Monoclinic Sc4Pd3Au from first principles

Sc4Pd3Au was derived from Zr4Pd3Au (Pm; itself a constructed crystal) by replacing Zr by Sc.

Structure relaxed by r2SCAN in a DFT program. Relaxed separately: the hybrid HSE06, PBEsol and the machine-learned potential MACE-MPA-0.

Computing times, on virtual CPUs of a shared AMD EPYC server
Method | k-points | One run
r2SCAN | 7×8×6 | 2.5 min on 1 CPU
PBEsol | 7×8×6 | 88 s on 1 CPU
r2SCAN+D3(BJ)-ATM | 7×8×6 | 2 min on 1 CPU
HSE06 | 6×7×5 | 1.8 min on 6 CPUs
MACE-MPA-0 | n/a | under 1 s on 1 CPU
One run is the wall time to compute the 8-atom cell from scratch, at fixed geometry with those k-points, plus any analysis of its bands, orbitals and charges, which differs between methods.

HSE06 tends to make a metal's bands too wide and its moments too large, so a GGA is often nearer to measurement. The density of states is a broadened average over interpolated bands, and can be 20% or more from the value at the Fermi level itself.

Monoclinic, Pm (No. 6), with a = 5.237 Å, b = 4.515 Å, c = 6.412 Å, β = 90.6°
Sc 1a (0.990, 0, 0.989), 1a (0.785, 0, 0.483), 1b (0.489, 1/2, 0.857), 1b (0.294, 1/2, 0.352)
Pd 1a (0.477, 0, 0.129), 1a (0.303, 0, 0.631), 1b (0.802, 1/2, 0.209)
Au 1b (0.981, 1/2, 0.707)

Method | Formation energy (eV/atom) | Volume per atom (Å³) | Bulk modulus (GPa) | Density of states at E_F (states/eV per atom)
r2SCAN | −0.900 | 18.95 | n/a | 0.63
HSE06 | −0.977 | 19.07 | n/a | 0.51
PBEsol | −0.858 | 18.45 | n/a | 0.66
MACE-MPA-0 | −0.846 | 19.50 | 87 | n/a

It has no band gap in r2SCAN. It has none in HSE06 either.

At 0 K, MACE-MPA-0 finds no imaginary vibration in a supercell of 64 atoms.